Relaxed surfaces of Au (P63/mmc)

Miller indices refer to the conventional cell with roughly a = 5.7 Å, c = 28.0 Å. A slab's termination, or an adsorbate's site, needn't be the most stable one. Unless it was free, the lattice is the bulk crystal's, which may come from another functional.

A (0001) slab (Au84), relaxed in r2SCAN+rVV10:
84
Lattice="5.6686 0 0 0 9.8184 0 0 0 42.4075" pbc="T T F"
Au 0 9.79 7.15
Au 0 3.296 9.209
Au 2.834 3.307 9.196
Au 1.425 5.71 9.178
Au 4.243 5.71 9.178
Au 2.834 8.166 9.226
Au 1.445 0.855 9.253
Au 4.224 0.855 9.253
Au 0 8.108 9.251
Au 0 1.642 11.732
Au 2.834 1.633 11.68
Au 1.416 4.094 11.71
Au 4.253 4.094 11.71
Au 2.834 6.548 11.694
Au 0 6.56 11.684
Au 1.415 9.007 11.719
Au 4.253 9.007 11.719
Au 2.834 3.259 14.146
Au 1.413 5.731 14.138
Au 4.255 5.731 14.138
Au 1.423 0.818 14.179
Au 4.245 0.818 14.179
Au 0 3.267 14.153
Au 0 8.181 14.173
Au 2.834 8.185 14.152
Au 0 1.647 16.619
Au 1.416 4.096 16.583
Au 4.252 4.096 16.583
Au 0 6.551 16.615
Au 2.834 6.558 16.586
Au 1.424 9.007 16.619
Au 4.245 9.007 16.619
Au 2.834 1.647 16.661
Au 1.441 0.841 19.106
Au 4.228 0.841 19.106
Au 0 3.284 19.144
Au 2.834 3.254 19.09
Au 1.393 5.747 19.052
Au 4.275 5.747 19.052
Au 0 8.159 19.06
Au 2.834 8.186 19.185
Au 2.834 4.954 21.192
Au 0 9.773 21.216
Au 0 6.542 23.222
Au 2.834 1.625 23.264
Au 0 1.656 23.318
Au 1.394 4.068 23.302
Au 4.275 4.068 23.302
Au 2.834 6.568 23.347
Au 1.441 8.981 23.355
Au 4.228 8.981 23.355
Au 0 3.262 25.746
Au 1.418 0.813 25.824
Au 4.251 0.813 25.824
Au 2.834 3.262 25.789
Au 1.41 5.721 25.788
Au 4.258 5.721 25.788
Au 0 8.17 25.821
Au 2.834 8.177 25.793
Au 1.411 4.091 28.228
Au 4.258 4.091 28.228
Au 2.834 6.547 28.234
Au 0 1.65 28.262
Au 2.834 1.642 28.255
Au 0 6.543 28.256
Au 1.421 8.997 28.27
Au 4.248 8.997 28.27
Au 1.418 0.815 30.697
Au 4.25 0.815 30.697
Au 0 3.276 30.727
Au 2.834 3.267 30.675
Au 1.419 5.72 30.688
Au 4.25 5.72 30.688
Au 0 8.18 30.713
Au 2.834 8.168 30.724
Au 0 1.602 33.212
Au 2.834 1.613 33.199
Au 1.39 4.054 33.154
Au 4.279 4.054 33.154
Au 0 6.561 33.181
Au 2.834 6.619 33.157
Au 1.409 9.018 33.23
Au 4.26 9.018 33.23
Au 2.834 4.938 35.257

A (10-10) slab (Au126), relaxed in r2SCAN+rVV10 with the first 42 atoms held:
126
Lattice="5.6686 0 0 0 28.1875 0 0 0 27.3694" pbc="T T F"
Au 0 4.599 12.045
Au 2.834 4.563 12.048
Au 0 9.495 12.045
Au 2.834 9.53 12.048
Au 2.834 16.132 12.048
Au 0 16.215 12.019
Au 0 21.141 12.043
Au 2.834 21.141 12.048
Au 0 26.067 12.019
Au 2.834 26.149 12.048
Au 1.442 2.121 12.852
Au 4.226 2.121 12.852
Au 1.422 7.047 12.864
Au 4.247 7.047 12.864
Au 1.442 11.973 12.852
Au 4.226 11.973 12.852
Au 1.42 18.692 12.865
Au 4.248 18.692 12.865
Au 1.42 23.589 12.865
Au 4.248 23.589 12.865
Au 0 0 13.685
Au 0 14.094 13.685
Au 1.42 4.599 14.505
Au 4.248 4.599 14.505
Au 1.42 9.495 14.505
Au 4.248 9.495 14.505
Au 1.442 16.215 14.517
Au 4.226 16.215 14.517
Au 1.422 21.141 14.506
Au 4.247 21.141 14.506
Au 1.442 26.067 14.517
Au 4.226 26.067 14.517
Au 2.834 2.038 15.321
Au 0 7.047 15.327
Au 2.834 7.047 15.321
Au 2.834 12.056 15.321
Au 0 18.692 15.325
Au 2.834 18.657 15.321
Au 0 23.589 15.325
Au 2.834 23.624 15.321
Au 0 2.121 15.35
Au 0 11.973 15.35
Au 0 4.64 7.186
Au 2.834 4.667 7.163
Au 2.834 9.427 7.163
Au 0 9.454 7.186
Au 0 21.141 7.15
Au 2.834 21.141 7.168
Au 0 16.431 7.32
Au 2.834 16.444 7.278
Au 2.834 25.837 7.278
Au 0 25.85 7.32
Au 1.409 7.047 7.514
Au 4.259 7.047 7.514
Au 1.419 18.802 7.678
Au 4.25 18.802 7.678
Au 1.419 23.479 7.678
Au 4.25 23.479 7.678
Au 1.397 2.33 7.968
Au 4.271 2.33 7.968
Au 1.397 11.763 7.968
Au 4.271 11.763 7.968
Au 2.834 0.081 8.526
Au 2.834 14.013 8.526
Au 1.418 4.671 9.638
Au 4.251 4.671 9.638
Au 1.418 9.423 9.638
Au 4.251 9.423 9.638
Au 1.408 21.141 9.628
Au 4.261 21.141 9.628
Au 1.408 16.077 9.679
Au 4.261 16.077 9.679
Au 1.408 26.204 9.679
Au 4.261 26.204 9.679
Au 0 7.047 10.309
Au 2.834 7.047 10.326
Au 0 18.616 10.319
Au 2.834 18.668 10.336
Au 2.834 23.613 10.336
Au 0 23.666 10.319
Au 0 1.984 10.43
Au 0 12.11 10.43
Au 2.834 2.006 10.453
Au 2.834 12.088 10.453
Au 0 16.078 16.94
Au 2.834 16.1 16.916
Au 0 26.203 16.94
Au 2.834 26.182 16.916
Au 2.834 4.574 17.034
Au 2.834 9.519 17.034
Au 2.834 21.141 17.044
Au 0 4.522 17.05
Au 0 9.572 17.05
Au 0 21.141 17.061
Au 1.408 1.983 17.69
Au 4.261 1.983 17.69
Au 1.408 7.047 17.741
Au 4.261 7.047 17.741
Au 1.408 12.11 17.69
Au 4.261 12.11 17.69
Au 1.418 18.764 17.731
Au 4.251 18.764 17.731
Au 1.418 23.517 17.731
Au 4.251 23.517 17.731
Au 2.834 14.175 18.844
Au 2.834 28.107 18.844
Au 1.397 16.424 19.401
Au 4.271 16.424 19.401
Au 1.397 25.857 19.401
Au 4.271 25.857 19.401
Au 1.419 4.708 19.692
Au 4.25 4.708 19.692
Au 1.419 9.385 19.692
Au 4.25 9.385 19.692
Au 1.409 21.141 19.855
Au 4.259 21.141 19.855
Au 0 2.337 20.049
Au 0 11.757 20.049
Au 2.834 2.35 20.092
Au 2.834 11.744 20.092
Au 0 7.047 20.219
Au 2.834 7.047 20.201
Au 0 18.734 20.184
Au 2.834 18.76 20.206
Au 0 23.547 20.184
Au 2.834 23.521 20.206

A (10-12) slab (Au126), relaxed in r2SCAN+rVV10 with the first 50 atoms held:
126
Lattice="5.6686 0 0 0 29.8486 0 0 0 28.3324" pbc="T T F"
Au 0 29.62 11.746
Au 1.414 2.458 11.817
Au 4.255 2.458 11.817
Au 2.834 29.689 11.801
Au 1.42 22.546 11.879
Au 4.248 22.546 11.879
Au 0 25.164 11.896
Au 2.834 25.232 11.95
Au 0 17.113 12.592
Au 2.834 17.081 12.577
Au 1.422 19.694 12.624
Au 4.247 19.694 12.624
Au 1.392 9.966 12.682
Au 4.277 9.966 12.682
Au 0 14.158 13.291
Au 2.834 14.245 13.291
Au 0 4.502 13.394
Au 2.834 4.5 13.399
Au 1.414 7.082 13.428
Au 4.255 7.082 13.428
Au 2.834 1.618 14.122
Au 0 1.652 14.13
Au 1.442 28.896 14.077
Au 4.226 28.896 14.077
Au 2.834 11.695 14.166
Au 0 21.737 14.202
Au 2.834 21.771 14.21
Au 0 26.619 14.166
Au 1.442 24.342 14.255
Au 4.226 24.342 14.255
Au 1.414 16.307 14.904
Au 4.255 16.307 14.904
Au 0 18.888 14.939
Au 2.834 18.889 14.934
Au 2.834 9.144 15.041
Au 0 9.232 15.041
Au 1.422 3.695 15.709
Au 4.247 3.695 15.709
Au 0 6.277 15.741
Au 1.392 13.424 15.65
Au 4.277 13.424 15.65
Au 2.834 6.309 15.756
Au 2.834 28.005 16.382
Au 0 28.074 16.437
Au 1.42 0.843 16.453
Au 4.248 0.843 16.453
Au 1.414 20.931 16.515
Au 4.255 20.931 16.515
Au 2.834 23.549 16.532
Au 0 23.618 16.586
Au 1.416 3.998 7.294
Au 4.253 3.998 7.294
Au 2.834 1.557 7.626
Au 0 1.549 7.668
Au 0 18.514 7.838
Au 2.834 18.498 7.83
Au 1.415 20.896 7.832
Au 4.254 20.896 7.832
Au 1.455 11.328 8.105
Au 4.213 11.328 8.105
Au 0 6.211 8.36
Au 2.834 6.194 8.384
Au 1.42 8.609 8.627
Au 4.249 8.609 8.627
Au 2.834 15.917 8.818
Au 0 15.96 8.763
Au 0 23.072 8.814
Au 2.834 23.061 8.812
Au 0 13.306 9.289
Au 1.412 29.748 9.355
Au 4.257 29.748 9.355
Au 1.398 25.305 9.517
Au 4.271 25.305 9.517
Au 2.834 3.448 9.673
Au 0 3.457 9.675
Au 2.834 27.492 10.244
Au 1.417 17.992 10.281
Au 4.252 17.992 10.281
Au 0 20.591 10.33
Au 2.834 20.586 10.323
Au 2.834 10.738 10.436
Au 0 10.782 10.438
Au 1.412 5.482 11.034
Au 4.257 5.482 11.034
Au 2.834 7.922 11.049
Au 1.428 14.901 11.013
Au 4.24 14.901 11.013
Au 0 7.974 11.068
Au 1.428 8.488 17.319
Au 4.24 8.488 17.319
Au 0 15.416 17.264
Au 2.834 15.467 17.284
Au 1.412 17.907 17.298
Au 4.257 17.907 17.298
Au 0 12.607 17.895
Au 2.834 12.651 17.896
Au 0 2.798 18.003
Au 2.834 2.803 18.009
Au 1.417 5.398 18.052
Au 4.252 5.398 18.052
Au 2.834 25.746 18.089
Au 0 19.933 18.657
Au 2.834 19.941 18.659
Au 1.398 27.933 18.816
Au 4.271 27.933 18.816
Au 0 10.083 19.044
Au 1.412 23.49 18.978
Au 4.257 23.49 18.978
Au 0 0.317 19.519
Au 2.834 0.328 19.52
Au 2.834 7.472 19.515
Au 0 7.429 19.569
Au 1.42 14.781 19.705
Au 4.249 14.781 19.705
Au 2.834 17.196 19.949
Au 0 17.178 19.973
Au 1.455 12.061 20.227
Au 4.213 12.061 20.227
Au 1.415 2.494 20.501
Au 4.254 2.494 20.501
Au 0 4.875 20.495
Au 2.834 4.891 20.503
Au 0 21.84 20.664
Au 2.834 21.832 20.706
Au 1.416 19.391 21.038
Au 4.253 19.391 21.038

A (10-13) slab (Au126), relaxed in r2SCAN+rVV10 with the first 48 atoms held:
126
Lattice="5.6686 0 0 2.8343 31.8031 0 0 0 27.5611" pbc="T T F"
Au 2.834 30.578 11.461
Au 5.669 30.638 11.525
Au 1.412 4.353 11.602
Au 4.256 4.353 11.602
Au 5.669 9.84 11.736
Au 2.834 9.927 11.749
Au 1.414 1.423 11.923
Au 4.255 1.423 11.923
Au 2.834 6.902 12.01
Au 5.669 6.931 12.03
Au 4.248 16.947 12.645
Au 7.089 16.947 12.645
Au 2.834 22.421 12.742
Au 5.669 22.454 12.755
Au 1.442 13.986 12.963
Au 4.226 13.986 12.963
Au 2.834 19.495 13.055
Au 5.669 19.498 13.05
Au 4.277 24.991 13.174
Au 7.061 24.991 13.174
Au 2.834 27.256 13.418
Au 4.277 29.522 13.662
Au 7.061 29.522 13.662
Au 2.834 3.212 13.786
Au 5.669 3.215 13.781
Au 1.392 8.724 13.873
Au 4.277 8.724 13.873
Au 2.834 0.256 14.081
Au 5.669 0.288 14.094
Au 1.414 5.763 14.191
Au 4.255 5.763 14.191
Au 2.834 15.778 14.806
Au 5.669 15.808 14.825
Au 4.248 21.287 14.913
Au 7.089 21.287 14.913
Au 5.669 12.782 15.087
Au 2.834 12.869 15.099
Au 4.247 18.357 15.233
Au 7.091 18.357 15.233
Au 5.669 23.874 15.311
Au 2.834 23.934 15.375
Au 2.834 10.218 15.593
Au 5.669 28.305 15.812
Au 2.834 28.365 15.876
Au 1.422 2.079 15.954
Au 4.247 2.079 15.954
Au 2.834 7.567 16.087
Au 5.669 7.654 16.1
Au 1.421 6.652 7.183
Au 4.248 6.652 7.183
Au 2.834 1.374 7.334
Au 5.669 1.363 7.317
Au 1.417 3.841 7.418
Au 4.252 3.841 7.419
Au 5.669 9.071 7.645
Au 2.834 9.092 7.681
Au 4.252 19.4 8.292
Au 7.083 19.401 8.292
Au 5.668 24.625 8.337
Au 2.834 24.664 8.366
Au 2.833 21.875 8.528
Au 5.667 21.859 8.514
Au 4.238 16.549 8.744
Au 7.098 16.549 8.745
Au 4.239 27.058 8.751
Au 7.099 27.058 8.75
Au 5.67 29.282 9.181
Au 4.239 31.675 9.272
Au 7.099 31.675 9.272
Au 2.834 5.465 9.375
Au 5.668 5.462 9.377
Au 1.434 10.825 9.432
Au 4.235 10.825 9.433
Au 2.834 2.619 9.792
Au 5.668 2.574 9.78
Au 1.419 7.971 9.869
Au 4.25 7.97 9.869
Au 2.833 18.232 10.518
Au 5.668 18.208 10.521
Au 4.258 23.559 10.539
Au 7.078 23.56 10.54
Au 5.668 15.156 10.724
Au 2.834 15.096 10.758
Au 4.257 20.739 10.865
Au 7.08 20.739 10.865
Au 2.834 26.145 10.972
Au 5.67 12.473 11.12
Au 5.669 26.241 11.083
Au 4.256 30.958 16.268
Au 7.081 30.958 16.268
Au 2.835 4.595 16.442
Au 5.669 4.567 16.406
Au 1.416 14.65 16.99
Au 4.253 14.65 16.991
Au 2.834 20.105 17.047
Au 5.668 20.064 17.036
Au 1.395 11.776 17.312
Au 4.275 11.775 17.311
Au 2.835 17.186 17.431
Au 5.669 17.185 17.437
Au 4.235 22.793 17.562
Au 7.101 22.795 17.563
Au 5.665 25.171 17.692
Au 1.442 6.45 18.146
Au 4.227 6.451 18.147
Au 4.232 27.389 18.093
Au 7.101 27.388 18.092
Au 2.834 0.79 18.222
Au 5.669 0.768 18.215
Au 2.833 29.793 18.438
Au 5.668 29.833 18.461
Au 1.404 3.162 18.679
Au 4.265 3.163 18.678
Au 5.67 13.499 19.249
Au 2.835 13.488 19.298
Au 2.835 10.615 19.385
Au 4.25 18.789 19.393
Au 7.087 18.79 19.393
Au 5.67 10.695 19.452
Au 2.834 21.278 19.514
Au 5.668 21.269 19.494
Au 4.25 15.952 19.596
Au 7.089 15.953 19.596
Au 5.671 8.092 19.744
Au 2.834 5.057 20.115
Au 5.669 5.162 20.119

A (10-12) slab (Au126), relaxed in r2SCAN+rVV10 with the first 62 atoms held:
126
Lattice="5.6686 0 0 0 29.8486 0 0 0 29.6787" pbc="T T F"
Au 1.422 3.695 11.746
Au 4.247 3.695 11.746
Au 1.392 13.424 11.687
Au 4.277 13.424 11.687
Au 0 6.277 11.778
Au 2.834 6.309 11.793
Au 2.834 28.005 12.419
Au 1.42 0.843 12.49
Au 4.248 0.843 12.49
Au 0 28.074 12.474
Au 1.414 20.931 12.552
Au 4.255 20.931 12.552
Au 2.834 23.549 12.569
Au 0 23.618 12.624
Au 0 15.466 13.25
Au 2.834 15.498 13.265
Au 1.412 18.079 13.297
Au 4.256 18.079 13.297
Au 1.442 8.351 13.355
Au 4.226 8.351 13.355
Au 2.834 12.543 13.964
Au 0 12.631 13.964
Au 0 2.885 14.072
Au 2.834 2.887 14.067
Au 1.42 5.467 14.101
Au 4.248 5.467 14.101
Au 0 0.003 14.795
Au 2.834 0.038 14.803
Au 0 10.08 14.839
Au 2.834 25.004 14.839
Au 1.392 27.281 14.751
Au 4.277 27.281 14.751
Au 2.834 20.122 14.875
Au 0 20.156 14.884
Au 1.392 22.727 14.928
Au 4.277 22.727 14.928
Au 1.42 14.692 15.578
Au 4.248 14.692 15.578
Au 0 17.275 15.607
Au 2.834 17.273 15.612
Au 0 7.529 15.715
Au 2.834 7.617 15.714
Au 1.442 11.809 16.323
Au 4.226 11.809 16.323
Au 1.412 2.08 16.382
Au 4.256 2.08 16.382
Au 0 4.694 16.429
Au 2.834 4.662 16.414
Au 0 26.391 17.055
Au 2.834 26.459 17.11
Au 1.414 29.077 17.126
Au 4.255 29.077 17.126
Au 1.42 19.316 17.188
Au 4.248 19.316 17.188
Au 0 21.934 17.205
Au 2.834 22.003 17.26
Au 0 13.883 17.901
Au 2.834 13.851 17.886
Au 1.422 16.464 17.933
Au 4.247 16.464 17.933
Au 1.392 6.736 17.991
Au 4.277 6.736 17.991
Au 1.414 5.402 7.069
Au 4.255 5.402 7.069
Au 0 7.88 7.22
Au 2.834 7.858 7.186
Au 1.418 2.648 7.702
Au 4.25 2.648 7.702
Au 0 0.185 7.948
Au 2.834 0.172 7.932
Au 1.4 9.851 8.699
Au 4.269 9.851 8.699
Au 0 4.54 9.397
Au 2.834 4.541 9.401
Au 1.419 7.126 9.558
Au 4.25 7.126 9.558
Au 0 14.563 9.568
Au 2.834 14.554 9.561
Au 2.834 11.82 9.957
Au 1.432 28.82 10.094
Au 4.237 28.82 10.094
Au 0 1.744 10.208
Au 2.834 1.7 10.204
Au 0 21.726 10.216
Au 2.834 21.764 10.232
Au 1.436 24.195 10.231
Au 4.233 24.195 10.231
Au 0 26.448 10.298
Au 1.42 16.613 10.821
Au 4.248 16.613 10.821
Au 0 19.038 10.863
Au 2.834 19.051 10.864
Au 0 9.363 11.145
Au 2.834 9.365 11.171
Au 0 10.797 18.534
Au 2.834 10.795 18.508
Au 0 1.121 18.816
Au 2.834 1.108 18.814
Au 1.42 3.546 18.858
Au 4.248 3.546 18.858
Au 0 23.56 19.381
Au 1.436 25.813 19.448
Au 4.233 25.813 19.448
Au 2.834 28.244 19.446
Au 0 18.416 19.471
Au 2.834 18.46 19.474
Au 0 28.282 19.463
Au 1.432 21.188 19.585
Au 4.237 21.188 19.585
Au 2.834 8.34 19.722
Au 0 5.597 20.111
Au 2.834 5.606 20.118
Au 1.419 13.033 20.121
Au 4.25 13.033 20.121
Au 0 15.62 20.282
Au 2.834 15.619 20.278
Au 1.4 10.309 20.98
Au 4.269 10.309 20.98
Au 0 19.975 21.731
Au 2.834 19.988 21.747
Au 1.418 17.512 21.977
Au 4.25 17.512 21.977
Au 0 12.28 22.458
Au 2.834 12.301 22.493
Au 1.414 14.758 22.61
Au 4.255 14.758 22.61

A (10-13) slab (Au126), relaxed in r2SCAN+rVV10 with the first 60 atoms held:
126
Lattice="5.6686 0 0 2.8343 31.8031 0 0 0 28.7748" pbc="T T F"
Au 2.834 30.578 11.461
Au 5.669 30.638 11.525
Au 1.412 4.353 11.602
Au 4.256 4.353 11.602
Au 5.669 9.84 11.736
Au 2.834 9.927 11.749
Au 1.414 1.423 11.923
Au 4.255 1.423 11.923
Au 2.834 6.902 12.01
Au 5.669 6.931 12.03
Au 4.248 16.947 12.645
Au 7.089 16.947 12.645
Au 2.834 22.421 12.742
Au 5.669 22.454 12.755
Au 1.442 13.986 12.963
Au 4.226 13.986 12.963
Au 2.834 19.495 13.055
Au 5.669 19.498 13.05
Au 4.277 24.991 13.174
Au 7.061 24.991 13.174
Au 2.834 27.256 13.418
Au 4.277 29.522 13.662
Au 7.061 29.522 13.662
Au 2.834 3.212 13.786
Au 5.669 3.215 13.781
Au 1.392 8.724 13.873
Au 4.277 8.724 13.873
Au 2.834 0.256 14.081
Au 5.669 0.288 14.094
Au 1.414 5.763 14.191
Au 4.255 5.763 14.191
Au 2.834 15.778 14.806
Au 5.669 15.808 14.825
Au 4.248 21.287 14.913
Au 7.089 21.287 14.913
Au 5.669 12.782 15.087
Au 2.834 12.869 15.099
Au 4.247 18.357 15.233
Au 7.091 18.357 15.233
Au 5.669 23.874 15.311
Au 2.834 23.934 15.375
Au 2.834 10.218 15.593
Au 5.669 28.305 15.812
Au 2.834 28.365 15.876
Au 1.422 2.079 15.954
Au 4.247 2.079 15.954
Au 2.834 7.567 16.087
Au 5.669 7.654 16.1
Au 4.255 30.952 16.274
Au 7.083 30.952 16.274
Au 5.669 4.628 16.361
Au 2.834 4.658 16.381
Au 1.414 14.674 16.996
Au 4.255 14.674 16.996
Au 5.669 20.148 17.093
Au 2.834 20.181 17.106
Au 1.392 11.712 17.314
Au 4.277 11.712 17.314
Au 2.834 17.224 17.401
Au 5.669 17.222 17.406
Au 5.668 1.346 7.368
Au 2.834 1.355 7.38
Au 1.414 3.81 7.694
Au 4.254 3.81 7.694
Au 4.249 19.451 8.428
Au 7.086 19.451 8.427
Au 5.667 24.623 8.352
Au 2.833 24.659 8.372
Au 2.834 21.901 8.575
Au 5.668 21.884 8.562
Au 4.236 27.037 8.741
Au 7.1 27.037 8.741
Au 5.668 29.233 9.223
Au 2.834 5.673 9.262
Au 5.668 5.679 9.278
Au 4.236 31.617 9.262
Au 7.1 31.616 9.261
Au 1.451 10.837 9.542
Au 4.218 10.838 9.542
Au 5.669 2.588 9.847
Au 1.424 8.059 9.773
Au 4.244 8.059 9.774
Au 2.834 2.63 9.859
Au 2.833 17.967 10.349
Au 5.667 17.966 10.347
Au 4.258 23.558 10.556
Au 7.077 23.557 10.556
Au 2.835 15.199 10.825
Au 5.669 15.239 10.795
Au 4.256 20.672 10.922
Au 7.083 20.672 10.922
Au 2.834 26.15 10.974
Au 5.67 12.543 11.118
Au 5.668 26.289 11.106
Au 4.239 22.863 17.596
Au 7.098 22.864 17.596
Au 5.666 25.259 17.638
Au 2.834 0.877 18.087
Au 5.669 0.873 18.081
Au 4.235 27.477 18.104
Au 7.101 27.477 18.104
Au 1.44 6.471 18.219
Au 4.23 6.471 18.219
Au 1.416 3.392 18.511
Au 4.253 3.393 18.511
Au 2.834 29.82 18.687
Au 5.668 29.846 18.713
Au 5.669 13.523 19.214
Au 2.834 13.597 19.276
Au 4.25 18.845 19.382
Au 7.086 18.845 19.382
Au 5.669 10.694 19.472
Au 2.835 10.819 19.498
Au 4.259 16.025 19.58
Au 7.079 16.025 19.58
Au 5.668 21.339 19.55
Au 2.834 21.352 19.561
Au 5.67 7.842 20.041
Au 2.835 5.096 20.289
Au 5.669 5.094 20.329
Au 4.244 31.689 20.34
Au 7.093 31.689 20.34
Au 2.835 2.301 20.771
Au 5.669 2.324 20.761
Au 1.479 9.543 21.492
Au 4.19 9.542 21.492

A (10-11) slab (Au126), relaxed in r2SCAN+rVV10 with the first 48 atoms held:
126
Lattice="5.6686 0 0 2.8343 28.6118 0 0 0 28.417" pbc="T T F"
Au 4.277 14.989 11.542
Au 7.061 14.989 11.542
Au 2.834 10.667 11.634
Au 5.669 10.754 11.62
Au 2.834 3.092 11.946
Au 5.669 3.127 11.949
Au 1.442 0.548 12.319
Au 4.226 0.548 12.319
Au 4.256 19.844 12.375
Au 7.081 19.844 12.375
Au 2.834 7.985 12.799
Au 5.669 7.951 12.789
Au 2.834 17.291 12.762
Au 5.669 17.257 12.752
Au 2.834 26.927 12.776
Au 1.422 5.399 13.176
Au 4.247 5.399 13.176
Au 4.277 24.695 13.232
Au 7.061 24.695 13.232
Au 2.834 22.115 13.602
Au 5.669 22.151 13.605
Au 2.834 14.489 13.931
Au 5.669 14.575 13.917
Au 1.442 10.253 14.009
Au 4.226 10.253 14.009
Au 1.42 2.705 14.372
Au 4.248 2.705 14.372
Au 2.834 0.043 14.737
Au 5.669 0.119 14.78
Au 2.834 19.423 14.791
Au 5.669 19.424 14.785
Au 1.42 7.529 15.213
Au 4.248 7.529 15.213
Au 5.669 12.2 15.194
Au 4.248 16.871 15.175
Au 7.089 16.871 15.175
Au 2.834 4.977 15.597
Au 5.669 4.976 15.602
Au 5.669 24.281 15.607
Au 2.834 24.358 15.65
Au 4.248 21.695 16.015
Au 7.089 21.695 16.015
Au 1.442 14.147 16.378
Au 4.226 14.147 16.378
Au 5.669 9.825 16.471
Au 2.834 9.911 16.456
Au 5.669 2.249 16.783
Au 2.834 2.285 16.785
Au 5.668 3.912 7.163
Au 2.834 3.955 7.151
Au 1.409 1.48 7.571
Au 4.259 1.479 7.571
Au 4.24 20.702 7.565
Au 7.095 20.702 7.566
Au 1.408 6.263 7.914
Au 4.261 6.263 7.914
Au 2.833 18.228 7.903
Au 5.667 18.263 7.881
Au 2.835 8.687 7.971
Au 5.669 8.725 7.996
Au 5.668 27.718 7.984
Au 4.245 25.46 8.38
Au 7.09 25.459 8.379
Au 2.833 23.02 8.495
Au 5.668 22.979 8.48
Au 2.835 15.647 9.143
Au 1.407 10.894 9.163
Au 4.261 10.896 9.164
Au 5.669 15.697 9.156
Au 1.415 3.594 9.581
Au 4.254 3.593 9.581
Au 5.668 0.804 9.926
Au 2.834 0.926 9.975
Au 2.834 20.422 10.012
Au 5.668 20.416 10.005
Au 2.832 13.044 10.182
Au 4.248 17.851 10.34
Au 7.088 17.851 10.34
Au 1.415 8.265 10.395
Au 4.254 8.265 10.395
Au 2.834 5.816 10.675
Au 5.669 5.816 10.653
Au 2.833 25.131 10.749
Au 5.668 25.205 10.837
Au 4.258 22.643 11.12
Au 7.078 22.643 11.119
Au 4.239 28.313 17.098
Au 7.099 28.313 17.098
Au 4.24 18.859 17.285
Au 7.096 18.858 17.285
Au 2.834 16.35 17.646
Au 5.668 16.418 17.647
Au 2.835 7.093 17.712
Au 5.669 7.138 17.737
Au 5.669 26.067 17.676
Au 1.409 4.559 17.991
Au 4.26 4.558 17.991
Au 4.218 23.811 18.063
Au 7.119 23.81 18.062
Au 2.834 21.112 18.341
Au 5.668 21.058 18.339
Au 2.835 13.605 18.71
Au 5.67 13.677 18.703
Au 1.405 9.486 18.786
Au 4.265 9.484 18.785
Au 1.416 1.833 19.396
Au 4.253 1.834 19.396
Au 2.834 28.023 19.484
Au 5.669 28.048 19.55
Au 2.834 18.391 19.937
Au 5.668 18.404 19.939
Au 4.255 15.989 20.138
Au 7.081 15.989 20.138
Au 1.42 6.405 20.349
Au 4.249 6.405 20.347
Au 2.838 11.292 20.265
Au 2.834 4.011 20.389
Au 5.669 4.011 20.408
Au 2.834 23.074 20.398
Au 5.668 23.064 20.359
Au 4.249 20.656 20.794
Au 7.088 20.657 20.793
Au 5.669 8.687 21.037
Au 2.834 8.675 21.067
Au 1.375 13.412 21.107
Au 4.298 13.412 21.107
